Relaxed structures from a DFT study of a Ga dangling bond (backed by three N) near the interface of HfO2 on GaN(0001)

They can include metastable forms and reference structures, such as a clean host or a free molecule. Learned potentials proposed many of the starting structures, and made any amorphous part.

A periodic cell (Ga150H7Hf72N150O146, net moment 1 μB), relaxed in HSE06:
525
Lattice="11.037 11.47 0 -11.92 11.47 0 0.3635 -0.1144 23.3649" pbc="T T T"
N -2.526 2.601 0.09
N 2.569 3.976 0.117
N -6.587 6.386 0.124
N 4.892 6.386 0.122
N 1.837 7.024 0.148
N -1.227 7.871 0.1
N -10.484 10.253 0.119
N 0.995 10.252 0.118
N -5.199 11.892 0.087
N 6.279 11.892 0.086
N -2.968 14.071 0.089
N -6.141 14.848 0.084
N 5.337 14.849 0.085
N 2.127 15.446 0.117
N 1.396 18.494 0.148
N -1.669 19.342 0.1
N 0.572 1.589 0.194
N -0.5 4.722 0.157
N -4.479 8.635 0.21
N 6.999 8.636 0.21
N -7.312 9.345 0.22
N 4.166 9.345 0.219
N 0.131 13.059 0.193
N -0.942 16.192 0.156
N -3.469 5.636 0.276
N -2.147 10.925 0.334
N 9.331 10.926 0.334
N -3.911 17.107 0.275
N -8.252 12.448 0.369
N 3.226 12.448 0.369
Ga 4.374 4.57 0.722
Ga 0.555 8.428 0.706
Ga -2.659 9.076 0.727
Ga 3.932 16.04 0.723
Ga 0.113 19.898 0.705
Ga -3.101 20.547 0.727
Ga -0.744 2.91 0.827
Ga 1.262 5.26 0.804
Ga -1.643 6.108 0.829
Ga -5.638 10.077 0.847
Ga 5.84 10.077 0.846
Ga -8.681 10.596 0.769
Ga 2.798 10.596 0.769
Ga -3.434 12.314 0.79
Ga 8.044 12.315 0.79
Ga -1.186 14.38 0.826
Ga -4.372 15.257 0.782
Ga 7.106 15.257 0.783
Ga 0.82 16.73 0.804
Ga -2.085 17.578 0.828
Ga -4.847 6.86 0.948
Ga 3.556 7.608 0.895
Ga -6.528 13.096 0.873
Ga 4.951 13.097 0.873
Ga -9.673 13.671 0.903
Ga 1.806 13.671 0.903
Ga -5.288 18.33 0.947
Ga 3.114 19.078 0.896
Ga -11.814 11.386 0.992
Ga -0.335 11.386 0.992
N 4.444 4.575 2.722
N 0.513 8.392 2.71
N -2.596 9.135 2.727
N 4.003 16.045 2.723
N 0.072 19.862 2.709
N -3.038 20.605 2.727
N -0.8 3.002 2.795
N -3.903 3.815 2.757
N 1.357 5.317 2.767
N -1.701 6.101 2.783
N 3.578 7.621 2.821
N -5.652 9.976 2.8
N 5.826 9.976 2.8
N -8.748 10.667 2.762
N 2.73 10.667 2.762
N -3.451 12.232 2.756
N 8.028 12.232 2.756
N -6.54 13.011 2.805
N 4.938 13.011 2.805
N -9.65 13.728 2.837
N 1.828 13.728 2.837
N -1.242 14.472 2.794
N -4.344 15.285 2.756
N 0.916 16.787 2.766
N -2.142 17.571 2.782
N 3.136 19.091 2.822
N -4.813 6.856 2.852
N -0.374 11.414 2.888
N -5.255 18.326 2.85
N -0.815 22.884 2.889
Ga -2.576 2.535 3.412
Ga 2.697 4.059 3.405
Ga -0.394 4.801 3.414
Ga -3.458 5.588 3.43
Ga 4.888 6.334 3.429
Ga 1.797 7.104 3.401
Ga -1.254 7.894 3.384
Ga -4.347 8.665 3.413
Ga 7.131 8.665 3.412
Ga -7.421 9.418 3.406
Ga 4.058 9.418 3.405
Ga -10.496 10.138 3.426
Ga 0.983 10.138 3.427
Ga -2.169 10.911 3.413
Ga 9.309 10.912 3.413
Ga -5.207 11.743 3.429
Ga 6.271 11.743 3.429
Ga -8.309 12.448 3.409
Ga 3.169 12.448 3.409
Ga -3.018 14.005 3.411
Ga -6.123 14.805 3.395
Ga 5.355 14.805 3.395
Ga 2.255 15.53 3.405
Ga -0.835 16.271 3.413
Ga -3.9 17.058 3.429
Ga 4.447 17.804 3.43
Ga 1.355 18.574 3.4
Ga -1.695 19.364 3.383
Ga 0.505 1.747 3.466
Ga 0.064 13.217 3.465
N 0.499 1.76 5.405
N 2.707 4.064 5.365
N -0.387 4.816 5.378
N -3.465 5.592 5.382
N 4.911 6.353 5.376
N 1.814 7.11 5.365
N -1.261 7.884 5.356
N -4.346 8.647 5.37
N 7.132 8.647 5.369
N -7.43 9.404 5.364
N 4.048 9.404 5.363
N 0.955 10.157 5.381
N -2.153 10.925 5.368
N 9.325 10.925 5.368
N -5.216 11.708 5.372
N 6.262 11.709 5.371
N -8.316 12.458 5.36
N 3.162 12.458 5.36
N 0.057 13.23 5.405
N -3.02 13.997 5.375
N 8.459 13.997 5.376
N -6.114 14.78 5.351
N 5.364 14.78 5.351
N 2.265 15.534 5.365
N -0.828 16.286 5.377
N -3.907 17.062 5.38
N 4.47 17.823 5.377
N 1.373 18.58 5.364
N -1.703 19.355 5.355
N 0.514 21.628 5.38
Ga 2.277 2.267 5.982
Ga -0.819 3.041 6.033
Ga 4.476 4.571 5.991
Ga 1.377 5.331 6.008
Ga -1.698 6.105 6.01
Ga -4.799 6.87 6.007
Ga 6.679 6.869 6.005
Ga 3.582 7.627 5.998
Ga 0.495 8.38 6.017
Ga -2.586 9.148 6.021
Ga 8.892 9.149 6.02
Ga -5.669 9.92 6
Ga 5.809 9.92 5.999
Ga -8.754 10.674 5.996
Ga 2.724 10.674 5.996
Ga -0.383 11.435 5.996
Ga 11.096 11.434 5.995
Ga -3.456 12.207 6.013
Ga 8.021 12.208 6.013
Ga -6.547 12.981 5.969
Ga 4.932 12.981 5.97
Ga 1.836 13.738 5.982
Ga -1.26 14.511 6.032
Ga -4.345 15.274 5.995
Ga 7.134 15.274 5.997
Ga 4.034 16.042 5.992
Ga 0.935 16.801 6.008
Ga -2.14 17.574 6.008
Ga 3.141 19.097 5.998
Ga 0.054 19.851 6.015
N 2.279 2.268 7.928
N 4.488 4.57 7.935
N -5.676 9.911 7.95
N 5.801 9.912 7.948
N -8.761 10.676 7.944
N 2.717 10.676 7.944
N -0.384 11.452 7.949
N 11.095 11.452 7.949
N -6.536 12.964 7.91
N 4.942 12.965 7.91
N 1.838 13.739 7.927
N -4.336 15.268 7.948
N 7.143 15.268 7.949
N 4.046 16.041 7.935
N -0.81 3.045 8.008
N 1.379 5.332 7.976
N -1.704 6.102 7.974
N -4.803 6.873 7.968
N 6.675 6.872 7.966
N 3.578 7.626 7.961
N 0.486 8.382 7.975
N -2.587 9.155 7.979
N 8.89 9.155 7.98
N -3.454 12.193 7.967
N 8.023 12.193 7.967
N -1.251 14.517 8.006
N 0.937 16.803 7.976
N -2.146 17.571 7.971
N 3.137 19.096 7.961
N 0.046 19.853 7.973
Ga 2.726 4.047 8.544
Ga -8.301 12.47 8.536
Ga 3.177 12.47 8.535
Ga -6.114 14.744 8.533
Ga 5.364 14.744 8.533
Ga 2.285 15.518 8.543
Ga 0.531 1.749 8.593
Ga -0.386 4.845 8.636
Ga -3.477 5.595 8.583
Ga 4.905 6.354 8.593
Ga 1.818 7.12 8.604
Ga -1.284 7.881 8.642
Ga -4.354 8.661 8.631
Ga 7.122 8.66 8.627
Ga -7.435 9.409 8.593
Ga 4.043 9.409 8.594
Ga 0.94 10.182 8.561
Ga -2.126 10.927 8.635
Ga 9.353 10.929 8.633
Ga -5.23 11.686 8.582
Ga 6.247 11.686 8.584
Ga 0.09 13.22 8.591
Ga -3.03 13.974 8.58
Ga 8.448 13.973 8.584
Ga -0.828 16.317 8.636
Ga -3.919 17.065 8.582
Ga 4.463 17.825 8.592
Ga 1.377 18.591 8.605
Ga -1.723 19.35 8.636
Ga 0.5 21.652 8.562
N 2.76 4.036 10.48
N -3.502 5.587 10.533
N -7.45 9.416 10.549
N 4.025 9.416 10.55
N 0.933 10.197 10.496
N -5.222 11.67 10.528
N 6.254 11.67 10.53
N -8.278 12.478 10.46
N 3.198 12.479 10.459
N -6.107 14.723 10.459
N 5.371 14.724 10.46
N 2.318 15.507 10.48
N -3.942 17.056 10.533
N 0.495 21.667 10.497
N 0.565 1.763 10.567
N -0.378 4.854 10.647
N 4.875 6.352 10.559
N 1.796 7.116 10.588
N -1.292 7.879 10.6
N -4.365 8.675 10.585
N 7.098 8.671 10.582
N -2.102 10.935 10.599
N 9.381 10.945 10.601
N 0.122 13.233 10.565
N -3.03 13.952 10.552
N 8.446 13.952 10.556
N -0.819 16.324 10.648
N 4.436 17.825 10.559
N 1.356 18.588 10.588
N -1.725 19.343 10.594
Ga -4.374 15.254 11.049
Ga 2.367 2.267 11.123
Ga -0.808 3.024 11.068
Ga 4.522 4.526 11.114
Ga 1.464 5.279 11.129
Ga -4.813 6.892 11.143
Ga 6.664 6.889 11.143
Ga 0.467 8.449 11.116
Ga -8.772 10.718 11.081
Ga 2.704 10.719 11.08
Ga 1.925 13.738 11.122
Ga -1.249 14.496 11.066
Ga 7.104 15.254 11.051
Ga 4.081 15.998 11.114
Ga 1.022 16.75 11.129
Ga 0.026 19.92 11.118
Ga 3.563 7.655 11.187
Ga -0.342 11.449 11.248
Ga -3.48 12.137 11.161
Ga 7.995 12.135 11.167
Ga -6.526 12.959 11.159
Ga 4.95 12.961 11.159
Ga 3.123 19.125 11.188
Ga -1.778 6.12 11.294
Ga -2.601 9.158 11.334
Ga 8.874 9.156 11.346
Ga -5.708 9.938 11.263
Ga 5.767 9.939 11.269
Ga 11.14 11.448 11.252
Ga -2.219 17.593 11.293
O -0.886 2.785 12.918
O 2.05 5.27 12.943
H -2.627 9.251 12.89
O -8.977 11.029 12.864
O 2.498 11.03 12.863
O -1.328 14.259 12.916
O 7.069 15.149 12.922
O -4.407 15.154 12.92
O -7.128 15.691 12.942
O 4.35 15.695 12.941
O 1.609 16.742 12.943
O 2.496 2.395 13.019
O -5.074 6.891 12.985
O 6.403 6.887 12.985
O 0.633 8.629 12.989
O -6.556 12.741 12.961
O 4.918 12.745 12.961
O 2.054 13.866 13.018
O 0.192 20.099 12.992
O 0.333 0.083 13.123
O -2.212 6.241 13.069
O 3.393 7.862 13.073
O -5.833 9.919 13.124
O 5.633 9.92 13.13
O -0.111 11.555 13.12
O -3.615 12.08 13.084
O 7.864 12.073 13.092
O -2.65 17.736 13.069
O 2.95 19.335 13.074
Hf 1.535 7.05 13.89
Hf -3.109 13.939 13.893
Hf 8.37 13.937 13.896
Hf 1.094 18.52 13.891
Hf 0.693 1.933 13.982
Hf 0.25 13.404 13.981
Hf -5.052 5.095 14.085
Hf -5.496 16.564 14.086
Hf -6.339 8.037 14.18
Hf 5.141 8.038 14.178
Hf -8.004 12.297 14.167
Hf 3.471 12.298 14.165
Hf 3.333 4.343 14.331
Hf -10.251 10.205 14.333
Hf 1.223 10.205 14.33
Hf 2.892 15.813 14.331
O 4.697 6.031 14.611
Hf -4.603 11.086 14.611
Hf 6.872 11.089 14.624
O 4.257 17.503 14.612
O -0.038 5.994 14.691
O -0.479 17.462 14.69
O -2.488 4.094 15.047
Hf -2.049 6.189 15.005
O -4.67 9.012 14.985
O 6.828 9.009 14.969
O -2.929 15.568 15.043
Hf -2.489 17.66 15.005
O -10.046 12.281 15.148
O 1.429 12.281 15.146
O 1.477 3.417 15.198
O -8.399 10.461 15.169
O 3.074 10.462 15.169
O 1.035 14.887 15.196
O -1.02 1.837 15.36
O 2.414 5.916 15.422
O -1.463 13.306 15.358
O 1.973 17.385 15.423
O 1.447 8.289 15.471
O -6.352 11.855 15.547
O 5.119 11.859 15.547
O -4.181 13.179 15.495
O 7.296 13.175 15.498
O -7.949 14.002 15.45
O 3.526 14.004 15.451
O 1.007 19.758 15.474
O -4.046 6.287 15.556
O -4.487 17.758 15.556
O -0.155 10.167 15.795
O -5.897 15.558 15.779
O 5.58 15.559 15.777
O -0.594 21.637 15.797
O -2.942 10.741 15.868
O 8.54 10.74 15.87
O -7.194 8.382 16.107
O 4.289 8.383 16.101
O -1.792 7.947 16.222
O -2.232 19.416 16.222
Hf 0.697 4.957 16.329
Hf 0.255 16.425 16.329
Hf -3.639 8.875 16.662
Hf 7.841 8.871 16.658
Hf -1.202 11.655 16.675
Hf 10.278 11.655 16.676
Hf -5.901 13.693 16.697
Hf 5.573 13.695 16.696
Hf -2.101 3.145 16.894
O -1.5 5.272 16.856
Hf -7.289 10.387 16.859
Hf 4.185 10.388 16.856
Hf -2.541 14.615 16.891
O -1.942 16.741 16.857
Hf 2.985 7.126 17
Hf -9.389 13.689 17.041
Hf 2.086 13.688 17.042
Hf 2.542 18.595 17.003
O 6.228 10.165 17.135
Hf -0.002 8.588 17.164
O -5.251 10.162 17.15
Hf -0.441 20.059 17.168
O 4.657 5.865 17.315
O 4.215 17.334 17.316
O 2.434 4.349 17.357
Hf -4.797 5.46 17.412
O 1.991 15.818 17.358
Hf -5.238 16.93 17.412
O 0.846 1.222 17.547
O 0.738 6.604 17.498
O 0.403 12.688 17.547
O 0.294 18.072 17.5
O -0.106 3.625 17.625
O -4.373 14.92 17.57
O 7.104 14.92 17.569
O -0.546 15.09 17.621
O -8.369 11.99 17.711
O 3.106 11.989 17.712
O -4.556 7.499 17.888
O 6.921 7.501 17.886
O 2.069 8.899 17.857
O 1.623 20.367 17.862
O -2.113 12.917 18.031
O 9.367 12.917 18.032
O -7.493 14.297 18.102
O 3.984 14.296 18.102
O -0.848 10.2 18.184
O -1.288 21.672 18.185
O -5.802 12.391 18.349
O 5.675 12.389 18.346
O -3.281 9.578 18.674
O 8.197 9.579 18.669
Hf 3.83 4.733 18.8
O -3.069 5.792 18.829
O 4.42 9.845 18.849
Hf 3.389 16.202 18.801
O -3.51 17.265 18.827
Hf -1.104 5.616 18.863
O -7.062 9.851 18.855
Hf -1.545 17.089 18.862
O 3.07 6.718 19.069
O -1.036 7.642 19.119
O 2.628 18.186 19.072
O -1.478 19.115 19.118
Hf 0.053 2.266 19.197
Hf -5.101 10.567 19.172
Hf 6.377 10.567 19.164
Hf -0.391 13.735 19.196
O -6.05 16.313 19.242
O 5.428 16.311 19.243
O 2.131 2.745 19.331
O 1.687 14.213 19.33
Hf -7.578 12.621 19.615
Hf 3.899 12.619 19.615
O -1.404 3.72 19.655
Hf -3.573 7.589 19.712
Hf -8.625 8.917 19.719
Hf 2.855 8.916 19.715
O -1.844 15.193 19.652
Hf -4.016 19.061 19.711
Hf -1.828 10.476 19.95
Hf 9.649 10.478 19.949
O -0.071 0.562 20.307
O -0.51 12.031 20.306
O -5.043 8.91 20.436
O 6.436 8.912 20.434
O -9.144 10.695 20.373
O 2.339 10.695 20.371
O -3.555 11.636 20.434
O 7.922 11.635 20.43
O -6.199 11.534 20.741
O 5.28 11.531 20.736
O -6.364 13.974 20.695
O 5.113 13.972 20.695
O 1.366 5.117 20.782
O 0.924 16.585 20.782
O 1.357 7.888 20.853
O 0.914 19.358 20.855
O 3.91 4.704 20.954
O -2.436 8.736 20.989
O 3.468 16.172 20.955
O -2.879 20.208 20.988
O -1.41 5.897 21.074
O -7.477 7.921 21.133
O 4.003 7.921 21.131
O -1.851 17.369 21.073
O -4.592 6.458 21.181
O -0.32 9.865 21.249
Hf -5.758 15.877 21.151
Hf 5.721 15.875 21.151
O -5.033 17.93 21.18
O 0.199 2.845 21.297
Hf -0.636 7.828 21.296
O -8.963 12.945 21.325
O 2.515 12.945 21.324
O -0.245 14.314 21.296
O -3.984 14.881 21.281
O 7.494 14.878 21.282
Hf -1.079 19.3 21.297
O -0.764 21.336 21.25
Hf 2.143 3.34 21.437
Hf 2.643 6.438 21.442
Hf 1.699 14.809 21.438
Hf 2.201 17.906 21.442
Hf -4.819 12.809 21.5
Hf 6.658 12.806 21.498
Hf -10.478 11.411 21.618
Hf 1.003 11.408 21.616
Hf -1.478 3.923 21.684
Hf -1.919 15.395 21.682
Hf -5.698 8.021 22.069
Hf 5.781 8.024 22.067
H -3.208 5.758 22.651
H -1.676 10.809 22.691
H 9.802 10.809 22.691
H -7.944 12.439 22.718
H 3.534 12.44 22.718
H -3.65 17.229 22.65
